Relaxed structures from a DFT study of S on C's site at the Si core of the basal 30° Shockley partial in SiC (P63mc)

They can include metastable forms and reference structures, such as a clean host or a free molecule. Learned potentials proposed many of the starting structures, and made any amorphous part.

The defect in the dipole's cell (C447SSi448, charge -2), relaxed in r2SCAN:
896
Lattice="19.1785 -20.1684 -0.681 18.2296 20.1684 0.7312 0 0 12.3107" pbc="T T T"
Si 11.864 0.266 0.04
C 19.035 -2.834 0.147
Si 20.796 -2.198 0.116
C 15.387 -0.33 0.079
C 17.276 -17.956 0.201
Si 20.838 -17.332 0.2
C 20.885 -5.353 0.227
Si 19.094 -4.73 0.218
C 24.403 -2.805 0.155
Si 15.481 -2.219 0.186
C 15.556 -15.434 0.295
C 20.891 -15.441 0.254
Si 19.117 -14.813 0.267
C 19.145 -12.914 0.3
C 24.505 -12.926 0.321
Si 15.589 -12.293 0.332
Si 20.928 -12.293 0.298
C 15.592 -10.405 0.326
C 20.931 -10.398 0.301
Si 17.368 -9.775 0.301
Si 22.711 -9.765 0.321
C 17.357 -7.881 0.277
C 22.7 -7.861 0.308
Si 15.578 -7.263 0.293
Si 20.911 -7.246 0.274
C 15.555 -5.377 0.264
Si 13.776 -4.757 0.307
Si 24.463 -4.706 0.257
C 13.735 -2.864 0.271
Si 10.246 -2.317 0.334
Si 26.11 -2.068 0.339
C 13.809 -12.905 0.371
C 10.258 -10.394 0.428
C 26.288 -10.404 0.387
Si 12.038 -9.778 0.376
C 12.031 -7.895 0.354
Si 10.252 -7.287 0.415
Si 26.278 -7.24 0.398
C 10.248 -5.416 0.419
C 26.272 -5.321 0.367
Si 28.073 -9.773 0.457
C 28.069 -7.86 0.484
Si 8.478 -4.785 0.495
C 8.486 -2.907 0.534
C 31.704 -5.36 0.625
Si 29.936 -4.711 0.58
Si 8.664 0.251 0.589
C 3.226 -2.846 0.672
C 30.075 -2.824 0.734
Si 5.002 -2.219 0.652
C 5.077 -0.328 0.748
Si 31.85 -2.192 0.765
Si 3.329 0.317 0.779
C 31.913 -0.297 0.872
Si 35.435 0.326 0.854
C 3.429 2.203 0.875
Si 7.05 2.788 0.935
Si 30.183 0.362 0.954
C 8.848 2.116 0.985
C 30.214 2.248 1.042
Si 33.747 2.846 0.974
C 7.092 4.687 0.999
Si 5.304 5.336 0.968
Si 7.113 7.858 1.046
Si 28.488 2.967 1.146
Si 10.695 5.297 1.123
Si 32.023 5.37 1.077
C 10.692 7.213 1.13
C 28.492 4.823 1.164
Si 26.714 5.417 1.238
C 26.711 7.294 1.231
Si 12.474 7.852 1.212
Si 28.492 7.9 1.174
C 12.47 9.751 1.224
Si 24.928 10.397 1.228
C 24.931 12.278 1.222
C 24.992 2.261 1.308
Si 12.518 2.787 1.348
C 12.496 4.685 1.257
C 23.179 4.754 1.317
Si 16.074 5.349 1.326
Si 21.402 5.373 1.338
C 16.053 7.245 1.286
C 21.384 7.264 1.309
Si 17.828 7.875 1.306
Si 23.156 7.895 1.284
C 17.821 9.763 1.296
C 23.151 9.774 1.266
Si 14.254 10.388 1.268
Si 19.6 10.398 1.295
C 14.266 12.286 1.293
C 19.61 12.29 1.303
Si 12.489 12.919 1.264
Si 17.835 12.914 1.316
Si 23.161 12.908 1.271
C 23.178 14.789 1.303
Si 21.415 15.431 1.342
Si 25.061 0.374 1.435
C 14.335 2.19 1.414
C 19.697 2.217 1.416
Si 17.91 2.838 1.418
Si 23.216 2.869 1.362
C 17.862 4.726 1.354
C 17.866 14.801 1.352
Si 16.098 15.437 1.358
C 16.158 17.331 1.428
Si 17.941 17.966 1.433
C 23.333 -0.296 1.508
Si 19.794 0.322 1.521
C 18.014 19.859 1.506
C 18.048 -0.321 1.563
Si 14.444 0.299 1.592
C 19.936 -17.958 1.726
Si 18.171 -17.329 1.748
C 16.381 -2.847 1.724
C 21.71 -2.823 1.677
Si 18.135 -2.21 1.674
Si 23.473 -2.182 1.676
C 12.658 -0.352 1.688
C 18.219 -15.439 1.802
Si 16.451 -14.81 1.834
Si 21.794 -14.819 1.802
C 21.823 -12.916 1.836
Si 18.256 -12.294 1.842
C 18.259 -10.403 1.84
Si 20.037 -9.771 1.836
C 14.691 -7.883 1.842
C 20.024 -7.873 1.815
Si 18.241 -7.255 1.808
C 18.215 -5.366 1.768
C 23.576 -5.335 1.801
Si 16.432 -4.741 1.784
Si 21.771 -4.721 1.759
C 27.224 -2.719 1.823
Si 12.821 -2.234 1.802
C 16.475 -12.914 1.864
Si 12.929 -12.28 1.92
Si 23.608 -12.297 1.856
C 12.927 -10.4 1.908
C 23.608 -10.397 1.867
Si 14.702 -9.775 1.867
Si 25.391 -9.766 1.917
C 25.381 -7.855 1.923
Si 12.911 -7.269 1.88
Si 23.591 -7.233 1.852
C 12.889 -5.382 1.862
Si 11.11 -4.759 1.941
Si 27.205 -4.657 1.902
C 11.063 -2.833 1.947
Si 9.366 -9.777 1.975
C 9.362 -7.901 1.96
Si 7.59 -7.277 2.021
Si 28.971 -7.224 2.043
C 7.599 -5.403 2.044
C 28.986 -5.314 2.068
Si 5.84 -4.75 2.107
Si 7.665 -2.257 2.116
Si 32.609 -4.726 2.191
C 5.879 -2.858 2.165
Si 2.357 -2.206 2.224
Si 29.093 -2.156 2.201
C 7.827 -0.367 2.193
C 32.693 -2.832 2.293
Si 34.473 -2.2 2.305
C 2.427 -0.314 2.297
Si 0.675 0.323 2.325
Si 6.025 0.291 2.275
C 34.541 -0.306 2.388
Si 32.787 0.336 2.433
Si 27.643 0.546 2.355
C 6.128 2.176 2.443
Si 4.344 2.82 2.43
C 29.286 -0.289 2.482
C 32.853 2.221 2.512
C 4.397 4.714 2.491
Si 9.778 2.728 2.614
Si 31.103 2.864 2.583
C 9.791 4.648 2.627
C 31.129 4.752 2.624
Si 7.999 5.309 2.562
C 8.011 7.223 2.591
C 27.617 2.365 2.706
Si 29.375 5.413 2.698
C 29.379 7.292 2.706
Si 9.794 7.849 2.659
C 9.79 9.756 2.685
Si 25.851 2.922 2.82
C 25.827 4.792 2.794
Si 13.392 5.329 2.799
Si 24.054 5.396 2.841
C 13.377 7.231 2.766
C 24.044 7.281 2.82
Si 15.155 7.865 2.814
Si 20.494 7.884 2.846
Si 25.821 7.901 2.777
C 15.148 9.757 2.813
C 20.488 9.769 2.831
C 25.817 9.775 2.758
Si 11.572 10.393 2.753
Si 16.93 10.393 2.834
Si 22.265 10.402 2.81
C 11.575 12.3 2.783
C 22.272 12.288 2.812
Si 15.164 12.914 2.842
Si 20.5 12.915 2.843
C 11.605 2.136 2.889
C 22.347 2.232 2.917
Si 15.232 2.824 2.942
Si 20.568 2.849 2.941
C 15.188 4.714 2.865
C 20.523 4.737 2.888
Si 18.742 5.361 2.887
C 18.721 7.254 2.851
C 16.941 12.288 2.85
C 15.199 14.803 2.883
C 20.525 14.799 2.877
Si 18.759 15.435 2.9
C 26.047 -0.248 2.975
Si 22.431 0.338 3.03
C 17.03 2.207 2.965
C 18.809 17.328 2.961
C 15.394 -0.334 3.122
C 20.685 -0.31 3.076
Si 17.138 0.311 3.077
C 19.032 -2.835 3.224
C 24.437 -2.789 3.235
Si 15.479 -2.223 3.249
Si 20.792 -2.199 3.194
C 17.276 -17.956 3.281
Si 20.84 -17.333 3.275
C 20.892 -15.441 3.332
Si 19.118 -14.813 3.345
C 15.555 -5.378 3.338
C 20.884 -5.356 3.303
Si 19.093 -4.731 3.295
Si 24.474 -4.693 3.338
C 13.733 -2.869 3.327
Si 26.233 -2.118 3.289
Si 11.786 0.256 3.289
C 15.557 -15.434 3.373
C 13.81 -12.905 3.45
C 19.145 -12.914 3.377
C 24.503 -12.923 3.398
Si 15.59 -12.292 3.409
Si 20.928 -12.293 3.375
C 15.592 -10.405 3.401
C 20.93 -10.399 3.379
Si 17.368 -9.775 3.378
Si 22.711 -9.766 3.398
C 12.032 -7.895 3.431
C 17.356 -7.881 3.353
C 22.697 -7.864 3.384
Si 15.578 -7.264 3.37
Si 20.91 -7.247 3.351
C 26.282 -5.296 3.428
Si 13.776 -4.76 3.379
C 10.257 -10.392 3.506
C 26.289 -10.403 3.465
Si 12.038 -9.778 3.453
Si 28.071 -9.766 3.533
Si 10.252 -7.289 3.484
Si 26.283 -7.21 3.468
C 10.246 -5.418 3.489
C 28.066 -7.852 3.559
Si 8.476 -4.791 3.583
C 8.473 -2.919 3.644
Si 10.226 -2.316 3.595
C 31.684 -5.35 3.699
Si 29.906 -4.698 3.651
C 3.228 -2.846 3.744
C 29.956 -2.804 3.749
Si 5.004 -2.219 3.722
Si 31.773 -2.186 3.818
C 5.086 -0.327 3.791
Si 3.333 0.316 3.837
Si 8.591 0.265 3.837
Si 35.436 0.326 3.935
C 3.432 2.203 3.949
C 31.872 -0.294 3.959
Si 30.115 0.354 4.034
Si 7.035 2.804 4.022
Si 5.301 5.341 4.046
C 8.813 2.14 4.082
C 30.206 2.24 4.122
Si 33.747 2.846 4.054
C 7.084 4.697 4.078
Si 7.113 7.859 4.124
C 10.216 -0.507 4.156
Si 28.477 2.926 4.231
C 28.486 4.801 4.245
Si 10.697 5.298 4.198
Si 32.024 5.371 4.157
C 10.693 7.214 4.207
C 12.501 4.69 4.329
Si 26.715 5.415 4.316
C 26.711 7.294 4.309
Si 12.473 7.853 4.289
Si 28.491 7.903 4.252
C 12.467 9.754 4.301
C 23.151 9.775 4.343
Si 14.251 10.391 4.346
Si 24.929 10.399 4.305
C 24.931 12.28 4.299
Si 12.478 12.925 4.34
Si 23.162 12.909 4.346
C 24.988 2.266 4.376
Si 12.532 2.797 4.419
Si 23.216 2.87 4.434
C 17.86 4.726 4.432
C 23.178 4.756 4.394
Si 16.072 5.348 4.404
Si 21.401 5.374 4.415
C 16.052 7.245 4.364
C 21.384 7.265 4.387
Si 17.828 7.875 4.384
Si 23.155 7.896 4.361
C 17.821 9.763 4.374
Si 19.6 10.399 4.373
C 14.259 12.29 4.37
C 19.609 12.29 4.382
Si 17.835 12.915 4.394
C 17.866 14.801 4.431
C 23.179 14.79 4.376
Si 16.097 15.438 4.437
Si 21.416 15.432 4.418
Si 25.1 0.376 4.479
C 14.352 2.192 4.486
C 19.693 2.217 4.494
Si 17.906 2.837 4.496
C 16.16 17.33 4.512
Si 17.942 17.966 4.515
C 18.026 -0.32 4.641
C 23.347 -0.288 4.565
Si 19.78 0.322 4.597
C 18.015 19.859 4.587
C 21.708 -2.82 4.744
Si 18.121 -2.21 4.747
Si 23.48 -2.177 4.73
C 12.843 -0.368 4.745
Si 14.529 0.298 4.654
C 19.939 -17.959 4.803
Si 18.173 -17.329 4.826
C 18.209 -5.366 4.844
Si 21.77 -4.718 4.832
C 16.366 -2.844 4.8
C 18.22 -15.439 4.879
Si 16.451 -14.809 4.911
Si 21.792 -14.814 4.881
C 16.475 -12.913 4.942
C 21.822 -12.913 4.914
Si 18.255 -12.294 4.92
Si 23.608 -12.296 4.934
C 18.257 -10.403 4.917
C 23.609 -10.396 4.945
Si 14.707 -9.78 4.945
Si 20.035 -9.771 4.913
C 14.702 -7.896 4.92
C 20.021 -7.874 4.891
Si 18.238 -7.256 4.885
Si 23.59 -7.233 4.924
C 12.923 -5.421 4.94
C 23.57 -5.338 4.871
Si 16.425 -4.739 4.861
C 27.189 -2.728 4.897
Si 12.867 -2.261 4.876
Si 12.928 -12.279 4.997
C 12.928 -10.399 4.986
Si 25.392 -9.759 4.991
C 9.365 -7.893 5.039
C 25.383 -7.846 4.993
Si 12.927 -7.289 4.958
Si 11.15 -4.839 5.015
Si 27.185 -4.657 4.986
C 11.163 -3.01 5.017
Si 9.367 -9.773 5.053
Si 7.59 -7.279 5.101
Si 28.965 -7.22 5.121
C 7.592 -5.407 5.125
C 28.973 -5.318 5.146
Si 5.831 -4.756 5.185
C 5.847 -2.871 5.244
Si 7.602 -2.249 5.198
Si 32.592 -4.723 5.262
C 32.648 -2.829 5.346
Si 2.365 -2.206 5.302
Si 29.024 -2.15 5.27
C 7.615 -0.358 5.293
Si 34.448 -2.199 5.371
C 2.446 -0.314 5.374
Si 0.683 0.322 5.402
Si 5.929 0.307 5.367
C 29.165 -0.266 5.538
C 34.535 -0.306 5.46
Si 32.781 0.333 5.496
C 6.104 2.19 5.524
Si 4.334 2.832 5.51
C 32.851 2.22 5.587
C 4.391 4.722 5.569
Si 8.002 5.309 5.639
Si 9.796 2.742 5.683
Si 31.1 2.861 5.654
C 9.797 4.655 5.704
C 31.128 4.75 5.7
C 8.012 7.223 5.669
Si 9.794 7.85 5.737
C 27.584 2.373 5.777
Si 29.375 5.415 5.766
C 13.375 7.23 5.844
C 29.38 7.293 5.781
C 9.788 9.759 5.762
C 25.817 9.777 5.836
Si 11.57 10.395 5.831
C 10.242 -0.516 5.895
C 11.636 2.155 5.948
Si 25.831 2.936 5.886
C 15.186 4.713 5.945
C 25.82 4.803 5.871
Si 13.39 5.326 5.88
Si 24.049 5.402 5.918
C 18.721 7.255 5.928
C 24.042 7.285 5.898
Si 15.154 7.865 5.892
Si 20.494 7.885 5.924
Si 25.82 7.902 5.854
C 15.146 9.758 5.89
C 20.489 9.77 5.909
Si 16.928 10.394 5.911
Si 22.265 10.402 5.888
C 11.57 12.303 5.862
C 16.937 12.289 5.927
C 22.273 12.29 5.89
Si 15.158 12.917 5.919
Si 20.501 12.916 5.92
C 25.933 -0.27 6.022
C 17.028 2.207 6.048
C 22.345 2.234 5.991
Si 15.229 2.823 6.023
Si 20.567 2.85 6.017
C 20.522 4.738 5.965
Si 18.742 5.361 5.963
C 15.189 14.806 5.958
C 20.527 14.8 5.954
Si 18.761 15.436 5.977
C 18.814 17.329 6.039
C 20.684 -0.31 6.143
Si 22.431 0.34 6.088
Si 27.588 0.555 6.14
C 15.387 -0.33 6.234
Si 11.864 0.266 6.196
Si 17.134 0.312 6.175
C 19.02 -2.836 6.292
C 24.386 -2.805 6.298
Si 15.48 -2.219 6.34
Si 20.776 -2.2 6.255
Si 26.165 -2.128 6.323
C 17.274 -17.956 6.356
Si 20.839 -17.332 6.355
C 15.556 -15.434 6.45
C 20.891 -15.441 6.41
Si 19.117 -14.812 6.423
C 17.356 -7.881 6.432
Si 15.578 -7.263 6.449
Si 20.908 -7.247 6.426
C 15.555 -5.377 6.419
C 20.879 -5.357 6.375
Si 19.089 -4.731 6.368
Si 24.454 -4.701 6.411
C 13.734 -2.864 6.426
C 13.809 -12.905 6.527
C 19.145 -12.914 6.455
C 24.505 -12.925 6.476
Si 15.589 -12.292 6.488
Si 20.928 -12.293 6.453
C 15.592 -10.405 6.482
C 20.93 -10.399 6.456
C 26.288 -10.403 6.54
Si 12.037 -9.778 6.532
Si 17.368 -9.775 6.457
Si 22.71 -9.766 6.474
C 12.032 -7.895 6.509
C 22.695 -7.865 6.458
Si 26.277 -7.208 6.544
C 26.265 -5.296 6.513
Si 13.776 -4.757 6.462
Si 10.247 -2.317 6.489
C 10.258 -10.394 6.583
Si 28.069 -9.764 6.611
C 28.061 -7.85 6.639
Si 10.253 -7.287 6.571
C 10.248 -5.416 6.574
Si 8.479 -4.785 6.65
Si 29.897 -4.697 6.722
C 8.486 -2.908 6.689
Si 8.664 0.251 6.745
C 31.678 -5.349 6.776
C 3.228 -2.846 6.828
C 29.932 -2.802 6.819
Si 5.003 -2.219 6.808
Si 31.757 -2.192 6.888
C 5.078 -0.328 6.903
Si 3.33 0.317 6.934
C 31.88 -0.299 7.02
Si 35.431 0.326 7.007
C 3.429 2.204 7.03
Si 30.138 0.34 7.094
C 8.848 2.116 7.141
Si 7.05 2.788 7.09
Si 33.745 2.846 7.128
Si 5.304 5.337 7.123
C 30.199 2.238 7.193
C 7.092 4.687 7.154
Si 32.022 5.37 7.232
Si 7.113 7.86 7.201
Si 28.478 2.967 7.299
C 28.489 4.824 7.32
Si 10.695 5.297 7.279
C 10.692 7.214 7.285
Si 28.491 7.9 7.33
C 24.977 2.275 7.447
C 12.496 4.685 7.413
Si 26.711 5.418 7.393
C 16.053 7.246 7.441
C 26.71 7.296 7.387
Si 12.472 7.854 7.366
Si 23.154 7.896 7.439
C 12.466 9.756 7.378
C 23.151 9.775 7.422
Si 14.25 10.392 7.423
Si 19.599 10.399 7.45
Si 24.928 10.398 7.383
C 14.257 12.291 7.447
C 24.931 12.278 7.378
Si 12.475 12.927 7.417
Si 23.162 12.908 7.426
Si 25.035 0.387 7.544
Si 12.519 2.787 7.503
Si 23.208 2.877 7.511
C 17.862 4.727 7.51
C 23.173 4.76 7.471
Si 16.074 5.35 7.481
Si 21.399 5.376 7.493
C 21.382 7.266 7.464
Si 17.828 7.876 7.461
C 17.821 9.764 7.451
C 19.608 12.291 7.458
Si 17.833 12.916 7.47
C 17.862 14.802 7.506
C 23.179 14.789 7.458
Si 16.092 15.438 7.511
Si 21.416 15.431 7.498
C 23.311 -0.293 7.648
C 14.336 2.19 7.57
C 19.697 2.217 7.572
Si 17.91 2.838 7.573
C 16.149 17.332 7.577
Si 17.936 17.966 7.586
C 18.047 -0.322 7.718
Si 14.445 0.299 7.748
Si 19.793 0.322 7.674
C 18.011 19.859 7.66
C 21.663 -2.825 7.809
Si 18.132 -2.211 7.827
Si 23.415 -2.186 7.774
C 12.658 -0.352 7.844
C 19.935 -17.958 7.88
Si 18.171 -17.329 7.902
C 18.214 -5.366 7.923
C 23.556 -5.344 7.946
Si 16.432 -4.741 7.939
Si 21.757 -4.72 7.906
C 16.38 -2.847 7.879
C 27.169 -2.719 7.947
C 18.219 -15.439 7.956
Si 16.451 -14.81 7.988
Si 21.794 -14.819 7.958
C 16.475 -12.914 8.019
C 21.822 -12.916 7.991
Si 18.256 -12.294 7.997
Si 23.608 -12.297 8.011
C 18.259 -10.402 7.995
C 23.607 -10.397 8.022
Si 14.702 -9.775 8.023
Si 20.036 -9.77 7.991
C 14.691 -7.883 7.998
C 20.024 -7.873 7.97
Si 12.911 -7.269 8.036
Si 18.241 -7.255 7.963
Si 23.584 -7.236 7.999
C 12.89 -5.381 8.018
Si 12.823 -2.234 7.958
Si 12.928 -12.28 8.075
C 12.927 -10.4 8.063
Si 9.366 -9.778 8.13
Si 25.389 -9.765 8.066
C 9.363 -7.902 8.116
C 25.375 -7.854 8.065
Si 11.111 -4.759 8.096
Si 27.183 -4.649 8.059
C 11.064 -2.833 8.103
Si 7.59 -7.277 8.177
Si 28.966 -7.217 8.196
C 7.599 -5.403 8.2
C 28.973 -5.311 8.225
Si 5.841 -4.75 8.262
Si 32.595 -4.724 8.338
C 5.879 -2.858 8.32
Si 7.665 -2.257 8.271
C 7.827 -0.367 8.348
C 32.658 -2.829 8.414
Si 2.356 -2.206 8.377
Si 29.039 -2.169 8.376
Si 34.452 -2.199 8.442
Si 6.025 0.291 8.431
C 2.426 -0.314 8.452
C 34.532 -0.306 8.536
Si 0.674 0.323 8.479
Si 27.623 0.549 8.49
Si 32.775 0.335 8.576
C 6.128 2.176 8.598
Si 4.345 2.821 8.586
C 4.397 4.715 8.646
C 29.257 -0.296 8.65
C 32.848 2.221 8.662
Si 31.097 2.862 8.728
Si 7.999 5.31 8.717
C 8.011 7.224 8.746
Si 9.778 2.728 8.769
C 9.791 4.648 8.782
C 31.127 4.75 8.776
Si 9.793 7.85 8.813
C 9.788 9.758 8.839
C 27.607 2.364 8.86
C 25.823 4.791 8.948
Si 29.373 5.412 8.852
C 13.377 7.231 8.92
C 29.379 7.292 8.862
Si 25.82 7.901 8.932
C 25.816 9.775 8.914
Si 11.571 10.395 8.908
C 11.571 12.304 8.941
C 11.605 2.136 9.044
Si 25.841 2.918 8.968
C 15.189 4.714 9.02
C 20.523 4.737 9.044
Si 13.392 5.329 8.954
Si 18.742 5.361 9.042
Si 24.052 5.397 8.995
C 18.721 7.255 9.006
C 24.043 7.281 8.975
Si 15.155 7.866 8.969
Si 20.493 7.885 9.002
C 15.147 9.758 8.967
C 20.488 9.769 8.987
Si 16.929 10.394 8.988
Si 22.264 10.402 8.966
C 16.938 12.289 9.004
C 22.271 12.288 8.968
Si 15.159 12.916 8.996
Si 20.5 12.915 8.998
C 15.19 14.805 9.034
C 20.524 14.799 9.031
Si 25.966 -2.033 9.147
C 25.991 -0.191 9.086
C 17.031 2.206 9.121
C 22.348 2.233 9.072
Si 15.233 2.824 9.098
Si 20.569 2.849 9.097
Si 18.758 15.436 9.053
C 18.806 17.328 9.113
C 20.684 -0.31 9.232
Si 17.14 0.311 9.234
Si 22.429 0.339 9.178
C 24.301 -2.808 9.331
Si 20.785 -2.199 9.345
C 15.396 -0.334 9.279
C 17.275 -17.956 9.433
Si 20.839 -17.333 9.43
C 19.027 -2.835 9.381
Si 15.482 -2.223 9.406
Si 11.786 0.256 9.445
C 15.556 -15.434 9.526
C 20.892 -15.441 9.487
Si 19.117 -14.813 9.5
C 19.145 -12.914 9.533
Si 20.928 -12.293 9.53
C 20.93 -10.398 9.534
Si 17.368 -9.775 9.534
C 17.357 -7.88 9.509
C 22.697 -7.862 9.54
Si 15.579 -7.264 9.526
Si 20.909 -7.245 9.506
C 15.556 -5.378 9.494
C 20.881 -5.353 9.46
Si 13.777 -4.759 9.535
Si 19.091 -4.73 9.45
Si 24.441 -4.702 9.478
C 13.736 -2.869 9.483
C 13.81 -12.905 9.604
C 24.503 -12.923 9.554
Si 15.59 -12.292 9.564
C 15.592 -10.405 9.556
C 26.287 -10.403 9.618
Si 12.037 -9.778 9.608
Si 22.71 -9.765 9.554
C 12.032 -7.895 9.586
Si 10.252 -7.289 9.639
Si 26.27 -7.234 9.611
C 10.246 -5.418 9.645
C 26.255 -5.316 9.576
C 10.257 -10.393 9.661
Si 28.07 -9.77 9.687
C 28.064 -7.855 9.715
Si 8.476 -4.791 9.739
Si 10.226 -2.315 9.75
Si 29.915 -4.706 9.801
C 8.474 -2.919 9.8
C 31.691 -5.355 9.856
C 3.227 -2.846 9.898
C 30.005 -2.809 9.912
Si 5.003 -2.219 9.876
C 5.086 -0.327 9.946
Si 31.804 -2.186 9.967
Si 3.332 0.316 9.992
Si 8.591 0.265 9.992
C 31.879 -0.292 10.111
Si 35.434 0.326 10.084
C 3.431 2.203 10.104
Si 30.125 0.362 10.179
C 8.813 2.14 10.237
Si 7.035 2.804 10.177
Si 33.746 2.846 10.204
C 7.084 4.697 10.233
Si 5.3 5.341 10.201
C 10.216 -0.507 10.311
C 30.207 2.243 10.273
Si 32.024 5.371 10.309
Si 7.112 7.858 10.279
Si 28.475 2.922 10.383
C 28.484 4.797 10.401
Si 10.697 5.298 10.353
C 10.693 7.213 10.361
Si 12.474 7.852 10.443
Si 28.49 7.902 10.408
C 24.99 2.264 10.536
C 12.502 4.69 10.484
C 23.178 4.755 10.55
Si 26.714 5.41 10.471
C 16.052 7.244 10.519
C 21.384 7.264 10.542
C 26.711 7.291 10.465
Si 17.828 7.875 10.539
Si 23.155 7.895 10.517
C 12.469 9.752 10.454
C 17.821 9.763 10.529
C 23.151 9.774 10.499
Si 14.253 10.389 10.501
Si 19.599 10.399 10.528
Si 24.929 10.398 10.46
C 14.262 12.288 10.525
C 19.609 12.29 10.536
C 24.931 12.279 10.454
Si 12.483 12.923 10.494
Si 17.834 12.915 10.548
Si 23.162 12.909 10.502
C 23.178 14.79 10.531
Si 25.094 0.374 10.634
C 14.352 2.192 10.642
Si 12.532 2.797 10.574
Si 23.217 2.869 10.591
C 17.861 4.725 10.588
Si 16.073 5.348 10.559
Si 21.402 5.373 10.571
C 17.864 14.802 10.583
Si 16.095 15.437 10.588
Si 21.415 15.432 10.572
C 23.348 -0.289 10.723
C 19.696 2.216 10.651
Si 17.908 2.836 10.652
C 16.152 17.331 10.652
Si 17.937 17.966 10.663
C 18.013 19.858 10.738
C 18.031 -0.32 10.8
Si 14.53 0.298 10.81
Si 19.785 0.321 10.756
C 21.703 -2.819 10.906
Si 18.128 -2.209 10.908
Si 23.466 -2.172 10.881
C 12.843 -0.368 10.9
C 19.938 -17.959 10.958
Si 18.172 -17.33 10.98
C 18.22 -15.439 11.034
Si 21.791 -14.815 11.036
C 20.023 -7.872 11.049
Si 18.24 -7.255 11.042
C 18.212 -5.365 11.003
C 23.567 -5.33 11.03
Si 16.427 -4.739 11.019
Si 21.766 -4.715 10.989
C 16.371 -2.844 10.959
S 27.262 -2.692 10.955
Si 12.868 -2.261 11.032
Si 16.451 -14.81 11.066
C 16.475 -12.913 11.097
C 21.821 -12.914 11.069
Si 18.256 -12.294 11.075
Si 23.607 -12.297 11.09
C 12.928 -10.399 11.141
C 18.258 -10.402 11.073
C 23.608 -10.397 11.101
Si 14.707 -9.781 11.1
Si 20.036 -9.77 11.069
Si 25.39 -9.766 11.147
C 14.702 -7.896 11.075
C 25.381 -7.853 11.15
Si 12.928 -7.289 11.113
Si 23.589 -7.233 11.081
C 12.924 -5.421 11.095
Si 27.207 -4.888 11.137
Si 12.929 -12.279 11.151
Si 9.367 -9.774 11.209
C 9.365 -7.894 11.194
Si 11.151 -4.839 11.17
C 11.164 -3.01 11.172
Si 7.589 -7.279 11.256
Si 28.986 -7.251 11.275
C 7.591 -5.407 11.28
C 29.01 -5.345 11.308
Si 5.83 -4.756 11.34
Si 32.606 -4.726 11.418
C 5.846 -2.871 11.399
Si 7.602 -2.249 11.353
C 7.615 -0.358 11.448
C 32.682 -2.831 11.504
Si 2.363 -2.206 11.455
Si 34.468 -2.201 11.525
Si 29.351 -2.114 11.526
C 2.444 -0.314 11.528
Si 5.929 0.307 11.522
C 34.544 -0.307 11.613
Si 0.682 0.322 11.556
Si 32.794 0.336 11.648
C 29.227 -0.254 11.721
C 6.103 2.19 11.679
C 32.854 2.222 11.741
Si 4.334 2.832 11.665
C 4.391 4.722 11.724
Si 9.796 2.742 11.838
Si 31.104 2.864 11.806
Si 8.002 5.309 11.794
C 8.011 7.223 11.824
C 27.596 2.357 11.936
C 9.797 4.655 11.859
C 31.129 4.751 11.853
Si 29.376 5.414 11.92
C 29.38 7.292 11.935
Si 9.794 7.848 11.891
C 9.79 9.756 11.917
C 10.242 -0.516 12.05
Si 25.84 2.924 12.046
C 25.823 4.793 12.029
Si 13.39 5.326 12.035
C 13.375 7.229 11.999
Si 15.154 7.864 12.047
Si 25.821 7.901 12.009
C 15.148 9.756 12.045
C 25.817 9.776 11.991
Si 11.577 10.386 11.986
Si 22.265 10.402 12.043
C 11.586 12.291 12.019
C 22.272 12.29 12.045
C 11.636 2.155 12.103
C 15.187 4.713 12.101
C 20.525 4.736 12.121
Si 18.743 5.36 12.119
Si 24.052 5.397 12.074
C 18.722 7.254 12.084
C 24.044 7.281 12.053
Si 20.495 7.884 12.079
C 20.489 9.769 12.064
Si 16.929 10.393 12.066
C 16.941 12.287 12.082
Si 15.163 12.914 12.074
Si 20.501 12.915 12.075
C 15.198 14.802 12.113
C 20.526 14.8 12.109
Si 18.759 15.436 12.131
C 25.945 -0.264 12.188
C 17.028 2.207 12.203
C 22.352 2.231 12.151
Si 15.229 2.823 12.178
Si 20.571 2.848 12.175
C 18.81 17.329 12.191
C 20.695 -0.31 12.307
Si 17.136 0.312 12.332
Si 22.444 0.338 12.253
Si 27.612 0.54 12.312
